Relaxed structures from a DFT study of the 1/2⟨110⟩ edge dislocation in Au (Fm-3m)

They can include metastable forms and reference structures, such as a clean host or a free molecule. Learned potentials proposed many of the starting structures, and made any amorphous part.

A clean dipole's atoms and cell (Au372), relaxed in PBEsol:
372
Lattice="45.2857 0 0 0.079 28.0994 2.5003 0 0 5.0006" pbc="T T T"
Au 14.936 1.335 0.734
Au 45.056 1.284 0.747
Au 2.79 1.391 0.71
Au 5.818 1.443 0.689
Au 11.91 1.418 0.701
Au 8.866 1.45 0.688
Au 27.144 7.809 0.735
Au 30.043 7.788 0.735
Au 32.942 7.797 0.732
Au 35.843 7.838 0.727
Au 24.246 7.863 0.734
Au 38.742 7.917 0.719
Au 21.361 7.96 0.737
Au 41.618 8.035 0.725
Au 39.019 1.005 0.827
Au 20.982 1.059 0.821
Au 42.035 1.143 0.788
Au 17.96 1.204 0.778
Au 18.514 8.098 0.768
Au 44.448 8.185 0.776
Au 30.006 0.823 0.874
Au 33.013 0.838 0.871
Au 23.995 0.936 0.854
Au 27 0.856 0.871
Au 36.015 0.899 0.856
Au 1.941 8.324 0.892
Au 15.72 8.254 0.859
Au 12.962 8.345 0.999
Au 4.694 8.367 1.042
Au 10.211 8.333 1.132
Au 7.448 8.328 1.155
Au 4.26 3.697 1.442
Au 7.331 3.709 1.415
Au 10.416 3.7 1.425
Au 16.528 3.549 1.527
Au 43.463 3.491 1.545
Au 1.21 3.621 1.494
Au 13.482 3.659 1.47
Au 28.531 3.135 1.644
Au 31.501 3.127 1.643
Au 25.556 3.186 1.636
Au 34.471 3.162 1.637
Au 37.45 3.238 1.619
Au 22.568 3.279 1.615
Au 19.558 3.407 1.578
Au 40.446 3.352 1.587
Au 25.772 10.193 1.572
Au 28.631 10.158 1.56
Au 31.492 10.152 1.555
Au 34.355 10.173 1.559
Au 37.214 10.232 1.567
Au 22.921 10.273 1.591
Au 40.059 10.342 1.584
Au 20.09 10.407 1.622
Au 42.883 10.498 1.622
Au 23.067 17.431 1.61
Au 37.121 17.381 1.581
Au 17.275 10.576 1.674
Au 0.408 10.662 1.685
Au 14.462 10.713 1.747
Au 39.933 17.525 1.653
Au 20.255 17.593 1.675
Au 42.748 17.693 1.702
Au 0.298 17.825 1.729
Au 17.434 17.751 1.716
Au 3.152 17.906 1.743
Au 14.593 17.861 1.738
Au 3.225 10.763 1.766
Au 6.039 10.778 1.84
Au 11.646 10.765 1.824
Au 6.014 17.94 1.752
Au 8.876 17.943 1.756
Au 11.737 17.921 1.751
Au 8.841 10.765 1.865
Au 5.774 5.967 2.144
Au 8.879 5.959 2.119
Au 30.105 19.774 2.149
Au 2.657 5.934 2.233
Au 11.991 5.947 2.177
Au 27.348 19.745 2.24
Au 32.866 19.747 2.201
Au 18.166 5.755 2.348
Au 44.864 5.834 2.312
Au 15.108 5.879 2.278
Au 35.616 19.742 2.343
Au 30.027 5.447 2.43
Au 24.14 5.532 2.414
Au 27.09 5.471 2.427
Au 32.963 5.458 2.427
Au 35.906 5.505 2.416
Au 21.171 5.628 2.389
Au 38.863 5.588 2.393
Au 41.843 5.703 2.36
Au 27.237 12.549 2.4
Au 30.076 12.532 2.385
Au 32.914 12.537 2.388
Au 24.398 12.606 2.428
Au 35.756 12.573 2.407
Au 38.593 12.664 2.431
Au 24.596 19.774 2.39
Au 4.426 27.238 2.44
Au 7.43 27.272 2.436
Au 10.438 27.259 2.441
Au 21.566 12.722 2.459
Au 41.419 12.812 2.462
Au 18.745 12.887 2.496
Au 15.922 13.043 2.537
Au 44.239 12.981 2.502
Au 1.78 13.11 2.546
Au 38.378 19.845 2.479
Au 21.825 19.906 2.513
Au 40.681 26.893 2.531
Au 19.469 26.953 2.523
Au 43.701 27.036 2.491
Au 16.45 27.093 2.483
Au 1.425 27.159 2.458
Au 13.442 27.199 2.454
Au 13.092 13.135 2.58
Au 4.613 13.167 2.591
Au 7.44 13.174 2.619
Au 10.263 13.166 2.615
Au 41.182 20.001 2.56
Au 19.006 20.061 2.574
Au 44.039 20.136 2.582
Au 1.644 20.232 2.58
Au 16.137 20.18 2.587
Au 4.546 20.287 2.576
Au 7.446 20.308 2.576
Au 10.344 20.298 2.579
Au 13.243 20.258 2.583
Au 31.601 26.645 2.623
Au 25.516 26.705 2.604
Au 28.55 26.653 2.623
Au 34.639 26.677 2.608
Au 22.493 26.811 2.567
Au 37.66 26.761 2.574
Au 1.28 1.344 3.227
Au 4.301 1.424 3.197
Au 10.39 1.44 3.193
Au 13.424 1.384 3.216
Au 7.34 1.452 3.187
Au 25.695 7.831 3.235
Au 28.594 7.795 3.236
Au 31.492 7.789 3.234
Au 34.392 7.813 3.23
Au 22.8 7.906 3.234
Au 37.294 7.872 3.223
Au 19.931 8.024 3.247
Au 40.185 7.971 3.219
Au 43.04 8.107 3.242
Au 28.674 14.927 3.199
Au 31.497 14.923 3.192
Au 34.324 14.933 3.217
Au 25.845 14.954 3.236
Au 37.515 0.947 3.343
Au 22.49 0.992 3.339
Au 19.472 1.131 3.301
Au 40.526 1.071 3.309
Au 43.546 1.215 3.268
Au 16.447 1.274 3.256
Au 17.11 8.178 3.306
Au 0.557 8.262 3.327
Au 23.015 15.043 3.282
Au 37.157 14.994 3.259
Au 39.983 15.127 3.302
Au 20.192 15.197 3.325
Au 42.803 15.297 3.34
Au 28.502 0.834 3.374
Au 31.51 0.825 3.374
Au 25.497 0.89 3.365
Au 34.514 0.863 3.366
Au 14.338 8.313 3.426
Au 0.344 15.443 3.372
Au 17.371 15.362 3.361
Au 3.182 15.529 3.399
Au 11.7 15.542 3.416
Au 14.539 15.482 3.391
Au 6.023 15.562 3.421
Au 8.862 15.563 3.428
Au 42.383 22.405 3.44
Au 0.076 22.517 3.408
Au 17.769 22.457 3.434
Au 3.033 22.597 3.388
Au 5.976 22.641 3.381
Au 8.911 22.648 3.382
Au 11.849 22.62 3.389
Au 14.799 22.556 3.406
Au 3.318 8.36 3.466
Au 23.834 22.208 3.545
Au 20.774 22.329 3.476
Au 39.364 22.273 3.487
Au 6.069 8.35 3.611
Au 11.587 8.348 3.573
Au 26.951 22.144 3.642
Au 36.287 22.17 3.568
Au 8.83 8.322 3.663
Au 30.062 22.136 3.694
Au 33.168 22.132 3.662
Au 5.793 3.708 3.924
Au 8.874 3.706 3.915
Au 11.951 3.688 3.944
Au 30.096 17.33 3.948
Au 15.007 3.611 3.999
Au 44.978 3.56 4.021
Au 2.733 3.668 3.967
Au 27.291 17.327 3.991
Au 32.897 17.32 3.97
Au 35.712 17.339 4.041
Au 30.016 3.125 4.144
Au 32.985 3.139 4.141
Au 24.064 3.227 4.128
Au 27.045 3.155 4.142
Au 35.96 3.195 4.13
Au 21.066 3.339 4.099
Au 38.946 3.291 4.105
Au 41.952 3.42 4.068
Au 18.045 3.479 4.055
Au 24.345 10.226 4.081
Au 27.201 10.171 4.065
Au 30.061 10.152 4.057
Au 32.924 10.158 4.057
Au 35.786 10.197 4.062
Au 21.503 10.334 4.104
Au 38.639 10.281 4.074
Au 41.474 10.416 4.1
Au 18.681 10.49 4.145
Au 24.474 17.374 4.07
Au 38.528 17.445 4.12
Au 21.661 17.508 4.145
Au 44.289 10.584 4.151
Au 1.816 10.724 4.225
Au 15.87 10.654 4.209
Au 41.339 17.611 4.181
Au 18.847 17.677 4.199
Au 16.016 17.813 4.229
Au 44.163 17.765 4.218
Au 1.723 17.872 4.237
Au 4.582 17.928 4.248
Au 13.166 17.897 4.246
Au 19.382 24.677 4.245
Au 16.372 24.807 4.207
Au 43.781 24.755 4.212
Au 1.489 24.866 4.183
Au 4.468 24.939 4.169
Au 13.383 24.903 4.183
Au 7.439 24.97 4.167
Au 10.408 24.958 4.171
Au 4.633 10.779 4.307
Au 13.053 10.75 4.287
Au 7.445 17.945 4.255
Au 10.307 17.936 4.254
Au 22.413 24.536 4.296
Au 37.731 24.485 4.307
Au 40.764 24.617 4.254
Au 7.441 10.77 4.361
Au 10.241 10.767 4.352
Au 25.459 24.43 4.351
Au 28.525 24.393 4.391
Au 31.61 24.388 4.395
Au 34.681 24.404 4.362
Au 7.327 5.963 4.621
Au 10.432 5.957 4.638
Au 13.554 5.921 4.729
Au 4.216 5.959 4.685
Au 28.725 19.762 4.68
Au 31.487 19.767 4.657
Au 16.645 5.822 4.818
Au 43.347 5.769 4.839
Au 1.109 5.891 4.778
Au 25.973 19.745 4.815
Au 34.241 19.733 4.768
Au 31.495 5.448 4.93
Au 25.617 5.497 4.923
Au 28.559 5.454 4.93
Au 34.433 5.477 4.923
Au 37.382 5.543 4.906
Au 22.659 5.576 4.904
Au 40.349 5.642 4.878
Au 19.674 5.689 4.871
Au 28.657 12.537 4.891
Au 31.495 12.532 4.885
Au 34.335 12.549 4.897
Au 25.817 12.571 4.913
Au 37.176 12.611 4.919
Au 22.981 12.656 4.943
Au 40.008 12.732 4.946
Au 36.994 19.781 4.916
Au 2.925 27.204 4.947
Au 11.94 27.235 4.946
Au 5.927 27.261 4.937
Au 8.934 27.271 4.938
Au 20.155 12.801 4.977
Au 42.829 12.898 4.981
Au 17.334 12.97 5.016
Au 0.365 13.054 5.024
Au 23.215 19.831 4.958
Au 39.773 19.923 5.028
Au 20.981 26.88 5.045
Au 17.958 27.026 5.002
Au 42.192 26.965 5.01
Au 45.207 27.102 4.973
Au 14.945 27.151 4.967
Au 3.196 13.147 5.069
Au 14.508 13.098 5.059
Au 6.028 13.174 5.109
Au 8.851 13.171 5.122
Au 11.677 13.156 5.1
Au 20.422 19.986 5.052
Au 17.576 20.126 5.085
Au 42.604 20.073 5.077
Au 0.196 20.189 5.082
Au 14.692 20.224 5.086
Au 3.095 20.265 5.078
Au 5.996 20.301 5.076
Au 8.895 20.306 5.078
Au 11.794 20.283 5.081
Au 30.075 26.644 5.125
Au 27.031 26.673 5.117
Au 33.123 26.655 5.118
Au 36.15 26.712 5.093
Au 24.005 26.751 5.087
Au 39.17 26.823 5.053
Au 27.261 14.935 5.715
Au 30.086 14.924 5.691
Au 32.909 14.924 5.702
Au 35.741 14.955 5.738
Au 24.429 14.989 5.76
Au 21.602 15.114 5.805
Au 38.572 15.053 5.781
Au 41.393 15.211 5.822
Au 18.782 15.283 5.844
Au 15.956 15.43 5.877
Au 44.215 15.376 5.858
Au 1.762 15.494 5.886
Au 13.12 15.518 5.905
Au 4.602 15.551 5.911
Au 7.443 15.565 5.927
Au 10.281 15.556 5.924
Au 16.281 22.511 5.919
Au 43.876 22.465 5.922
Au 1.557 22.562 5.897
Au 4.506 22.623 5.884
Au 7.444 22.649 5.881
Au 10.379 22.639 5.885
Au 13.322 22.593 5.897
Au 37.834 22.214 6.023
Au 22.297 22.263 6.006
Au 40.88 22.339 5.961
Au 19.266 22.395 5.953
Au 34.727 22.142 6.119
Au 25.389 22.167 6.094
Au 28.509 22.136 6.179
Au 31.614 22.134 6.189
Au 25.883 17.34 6.529
Au 28.695 17.327 6.462
Au 31.495 17.327 6.451
Au 34.303 17.321 6.503
Au 17.874 24.746 6.725
Au 42.275 24.688 6.732
Au 45.28 24.815 6.696
Au 2.98 24.908 6.675
Au 11.894 24.936 6.676
Au 14.875 24.86 6.693
Au 5.954 24.96 6.667
Au 8.923 24.97 6.668
Au 36.208 24.435 6.835
Au 23.934 24.475 6.824
Au 39.249 24.547 6.779
Au 20.896 24.605 6.769
Au 26.99 24.404 6.875
Au 30.067 24.389 6.898
Au 33.149 24.391 6.883

A clean dipole's atoms and cell (Au372), relaxed in PBEsol:
372
Lattice="45.2454 0 0 0.075 28.1256 2.5003 0 0 5.0006" pbc="T T T"
Au 5.871 1.368 0.71
Au 8.893 1.438 0.68
Au 14.98 1.434 0.679
Au 18.006 1.361 0.708
Au 11.936 1.457 0.672
Au 30.23 7.804 0.731
Au 33.125 7.774 0.735
Au 36.02 7.775 0.735
Au 38.917 7.808 0.731
Au 27.337 7.872 0.724
Au 41.813 7.88 0.722
Au 24.46 7.983 0.725
Au 44.694 7.993 0.72
Au 27.061 0.944 0.838
Au 42.069 0.955 0.836
Au 24.048 1.081 0.798
Au 45.08 1.094 0.797
Au 2.853 1.243 0.752
Au 21.027 1.234 0.752
Au 2.287 8.143 0.754
Au 21.626 8.134 0.763
Au 30.063 0.849 0.863
Au 33.066 0.801 0.872
Au 36.07 0.804 0.873
Au 39.069 0.856 0.863
Au 5.073 8.298 0.853
Au 18.843 8.29 0.865
Au 7.827 8.371 0.997
Au 16.091 8.36 1.01
Au 10.578 8.344 1.124
Au 13.339 8.337 1.131
Au 7.331 3.687 1.444
Au 10.395 3.714 1.404
Au 13.479 3.711 1.403
Au 16.547 3.68 1.441
Au 4.287 3.59 1.5
Au 19.595 3.58 1.498
Au 28.982 17.35 1.543
Au 31.601 3.122 1.64
Au 34.567 3.101 1.643
Au 37.533 3.127 1.64
Au 28.627 3.187 1.626
Au 40.506 3.196 1.626
Au 25.638 3.294 1.597
Au 43.494 3.306 1.596
Au 1.258 3.447 1.554
Au 22.626 3.436 1.554
Au 34.58 10.137 1.557
Au 28.867 10.198 1.569
Au 31.722 10.15 1.56
Au 37.439 10.15 1.561
Au 40.296 10.2 1.567
Au 26.023 10.294 1.584
Au 43.142 10.302 1.579
Au 23.198 10.444 1.614
Au 0.722 10.454 1.608
Au 40.214 17.352 1.568
Au 26.169 17.467 1.618
Au 43.026 17.484 1.642
Au 3.532 10.627 1.662
Au 20.388 10.618 1.668
Au 17.576 10.743 1.742
Au 6.344 10.753 1.736
Au 23.36 17.641 1.674
Au 0.591 17.658 1.694
Au 3.418 17.806 1.72
Au 20.537 17.795 1.706
Au 6.266 17.903 1.73
Au 9.124 17.95 1.736
Au 14.84 17.946 1.733
Au 17.694 17.896 1.723
Au 11.982 17.962 1.738
Au 9.159 10.787 1.811
Au 11.961 10.777 1.846
Au 14.762 10.779 1.816
Au 8.83 5.97 2.148
Au 11.938 5.968 2.102
Au 15.046 5.962 2.142
Au 5.715 5.916 2.246
Au 18.166 5.906 2.241
Au 35.974 19.749 2.18
Au 33.214 19.765 2.158
Au 2.653 5.798 2.321
Au 21.235 5.787 2.32
Au 30.461 19.739 2.27
Au 38.724 19.727 2.314
Au 33.102 5.43 2.429
Au 36.034 5.432 2.43
Au 27.217 5.539 2.401
Au 30.167 5.465 2.421
Au 38.97 5.471 2.421
Au 41.92 5.549 2.401
Au 24.245 5.65 2.368
Au 44.891 5.662 2.368
Au 30.333 12.549 2.402
Au 33.169 12.523 2.388
Au 36.005 12.521 2.389
Au 38.843 12.548 2.406
Au 27.497 12.622 2.426
Au 41.679 12.627 2.428
Au 27.71 19.799 2.415
Au 7.507 27.248 2.432
Au 16.513 27.244 2.432
Au 24.67 12.757 2.453
Au 44.505 12.768 2.454
Au 2.077 12.943 2.488
Au 21.853 12.931 2.487
Au 4.899 13.091 2.527
Au 19.031 13.081 2.526
Au 41.48 19.81 2.456
Au 24.931 19.951 2.523
Au 44.271 19.968 2.55
Au 25.551 26.853 2.545
Au 43.725 26.866 2.541
Au 1.498 27.016 2.497
Au 22.53 27.005 2.498
Au 19.516 27.145 2.458
Au 4.508 27.152 2.458
Au 7.729 13.168 2.568
Au 10.556 13.186 2.598
Au 13.377 13.182 2.598
Au 16.202 13.16 2.568
Au 1.869 20.115 2.579
Au 22.102 20.105 2.565
Au 4.752 20.225 2.574
Au 19.229 20.219 2.569
Au 7.649 20.294 2.565
Au 10.546 20.324 2.56
Au 13.441 20.323 2.56
Au 16.336 20.291 2.563
Au 34.645 26.641 2.623
Au 28.573 26.729 2.589
Au 31.6 26.661 2.616
Au 37.686 26.664 2.614
Au 40.707 26.738 2.584
Au 4.363 1.311 3.23
Au 19.516 1.303 3.229
Au 7.381 1.41 3.193
Au 16.495 1.405 3.191
Au 10.412 1.453 3.174
Au 13.46 1.451 3.174
Au 28.783 7.833 3.228
Au 31.678 7.785 3.233
Au 34.572 7.771 3.235
Au 37.468 7.787 3.234
Au 40.366 7.839 3.227
Au 25.895 7.922 3.223
Au 43.257 7.931 3.219
Au 0.874 8.064 3.23
Au 23.036 8.054 3.237
Au 31.77 14.922 3.205
Au 34.592 14.913 3.193
Au 37.416 14.917 3.214
Au 28.942 14.963 3.242
Au 25.556 1.009 3.32
Au 43.573 1.021 3.318
Au 1.344 1.169 3.275
Au 22.538 1.158 3.276
Au 3.686 8.225 3.295
Au 20.229 8.217 3.306
Au 40.246 14.965 3.254
Au 26.115 15.073 3.283
Au 43.072 15.086 3.295
Au 23.297 15.242 3.32
Au 0.644 15.258 3.331
Au 31.564 0.819 3.369
Au 34.568 0.797 3.373
Au 37.57 0.824 3.37
Au 28.563 0.891 3.353
Au 40.568 0.9 3.352
Au 6.452 8.349 3.422
Au 17.465 8.34 3.435
Au 3.465 15.418 3.36
Au 20.477 15.406 3.351
Au 6.298 15.524 3.383
Au 17.645 15.515 3.377
Au 9.137 15.57 3.401
Au 11.973 15.579 3.409
Au 14.809 15.565 3.399
Au 0.188 22.38 3.447
Au 3.171 22.505 3.409
Au 20.838 22.5 3.409
Au 6.128 22.598 3.382
Au 17.877 22.595 3.383
Au 9.069 22.654 3.369
Au 12.002 22.672 3.365
Au 14.934 22.653 3.369
Au 26.874 22.237 3.515
Au 42.406 22.244 3.502
Au 23.831 22.371 3.45
Au 11.958 8.331 3.647
Au 9.202 8.365 3.569
Au 14.716 8.354 3.58
Au 29.98 22.152 3.614
Au 39.317 22.15 3.591
Au 33.096 22.132 3.687
Au 36.201 22.126 3.677
Au 8.86 3.708 3.92
Au 11.937 3.714 3.899
Au 15.016 3.702 3.918
Au 2.771 3.521 4.029
Au 21.112 3.51 4.027
Au 5.806 3.647 3.972
Au 18.073 3.639 3.969
Au 30.39 17.326 4.005
Au 33.196 17.322 3.953
Au 35.995 17.314 3.963
Au 38.806 17.32 4.028
Au 30.115 3.149 4.135
Au 33.084 3.106 4.143
Au 36.049 3.108 4.143
Au 27.135 3.236 4.113
Au 39.018 3.156 4.135
Au 41.998 3.246 4.113
Au 24.135 3.362 4.077
Au 44.996 3.374 4.077
Au 33.151 10.14 4.058
Au 36.009 10.14 4.059
Au 27.443 10.239 4.075
Au 30.294 10.169 4.064
Au 38.868 10.17 4.064
Au 41.721 10.244 4.072
Au 24.608 10.363 4.096
Au 44.557 10.372 4.091
Au 2.128 10.542 4.132
Au 21.792 10.532 4.138
Au 27.575 17.397 4.083
Au 41.621 17.408 4.107
Au 24.765 17.552 4.149
Au 4.937 10.701 4.197
Au 18.983 10.692 4.203
Au 44.43 17.571 4.171
Au 2.002 17.738 4.21
Au 21.951 17.723 4.193
Au 4.84 17.861 4.227
Au 7.694 17.932 4.234
Au 16.268 17.926 4.229
Au 19.118 17.852 4.216
Au 10.553 17.959 4.238
Au 13.411 17.957 4.236
Au 1.581 24.735 4.218
Au 22.443 24.725 4.22
Au 4.577 24.86 4.182
Au 7.556 24.947 4.161
Au 16.459 24.944 4.161
Au 19.441 24.854 4.183
Au 10.524 24.991 4.153
Au 13.489 24.991 4.153
Au 7.752 10.78 4.276
Au 10.562 10.783 4.337
Au 13.36 10.777 4.339
Au 16.168 10.771 4.282
Au 28.507 24.452 4.33
Au 40.774 24.459 4.321
Au 25.467 24.576 4.271
Au 43.808 24.589 4.265
Au 31.567 24.395 4.38
Au 34.648 24.384 4.396
Au 37.722 24.392 4.373
Au 10.386 5.971 4.615
Au 13.49 5.966 4.611
Au 34.595 19.766 4.649
Au 16.608 5.943 4.689
Au 7.27 5.952 4.696
Au 31.836 19.748 4.702
Au 37.35 19.729 4.74
Au 1.143 5.728 4.847
Au 22.746 5.716 4.847
Au 4.176 5.863 4.789
Au 19.709 5.853 4.786
Au 29.087 19.754 4.844
Au 31.636 5.443 4.926
Au 34.568 5.426 4.931
Au 37.501 5.447 4.927
Au 28.694 5.498 4.913
Au 40.443 5.505 4.913
Au 25.735 5.59 4.887
Au 43.402 5.601 4.886
Au 31.751 12.532 4.893
Au 34.587 12.519 4.886
Au 37.424 12.53 4.897
Au 28.914 12.578 4.914
Au 40.262 12.58 4.917
Au 26.082 12.682 4.939
Au 43.094 12.691 4.94
Au 40.1 19.755 4.889
Au 6.008 27.206 4.944
Au 18.014 27.2 4.943
Au 9.006 27.278 4.926
Au 12.009 27.302 4.922
Au 15.013 27.276 4.926
Au 23.261 12.842 4.97
Au 0.669 12.855 4.97
Au 3.486 13.025 5.007
Au 20.443 13.014 5.006
Au 6.313 13.139 5.048
Au 17.617 13.13 5.048
Au 26.326 19.869 4.977
Au 42.87 19.886 5.012
Au 24.04 26.928 5.021
Au 45.234 26.941 5.019
Au 3.004 27.088 4.977
Au 21.022 27.079 4.977
Au 9.143 13.182 5.086
Au 11.967 13.185 5.102
Au 14.789 13.175 5.086
Au 0.441 20.045 5.071
Au 23.523 20.032 5.052
Au 3.308 20.175 5.078
Au 20.669 20.168 5.07
Au 6.2 20.265 5.069
Au 9.098 20.313 5.062
Au 11.993 20.328 5.06
Au 14.888 20.311 5.061
Au 17.783 20.26 5.066
Au 33.121 26.646 5.122
Au 36.168 26.647 5.121
Au 30.084 26.688 5.105
Au 39.198 26.693 5.102
Au 27.062 26.786 5.068
Au 42.215 26.797 5.064
Au 30.357 14.936 5.722
Au 33.182 14.916 5.695
Au 36.003 14.912 5.7
Au 38.831 14.933 5.733
Au 27.528 15.009 5.763
Au 41.66 15.016 5.775
Au 24.705 15.153 5.802
Au 44.481 15.169 5.814
Au 2.053 15.343 5.847
Au 21.888 15.329 5.836
Au 4.88 15.479 5.872
Au 16.227 15.546 5.889
Au 19.062 15.468 5.865
Au 7.717 15.553 5.893
Au 10.555 15.578 5.907
Au 13.391 15.575 5.907
Au 1.683 22.446 5.927
Au 22.33 22.439 5.928
Au 4.652 22.556 5.894
Au 7.6 22.631 5.874
Au 16.404 22.629 5.874
Au 19.355 22.552 5.895
Au 10.536 22.668 5.866
Au 13.467 22.667 5.866
Au 40.869 22.189 6.043
Au 25.345 22.301 5.978
Au 43.926 22.311 5.972
Au 37.757 22.129 6.14
Au 28.42 22.186 6.062
Au 31.541 22.135 6.16
Au 34.649 22.13 6.193
Au 34.595 17.32 6.45
Au 31.795 17.32 6.473
Au 37.399 17.31 6.491
Au 0.074 24.663 6.74
Au 23.952 24.651 6.744
Au 3.082 24.802 6.699
Au 20.939 24.794 6.7
Au 6.068 24.909 6.67
Au 17.948 24.905 6.67
Au 9.04 24.975 6.656
Au 12.006 24.997 6.652
Au 14.973 24.973 6.655
Au 39.251 24.416 6.849
Au 26.985 24.508 6.8
Au 42.293 24.519 6.792
Au 30.034 24.414 6.858
Au 33.105 24.387 6.893
Au 36.188 24.384 6.89
Au 10.507 27.296 7.423
Au 13.511 27.295 7.423
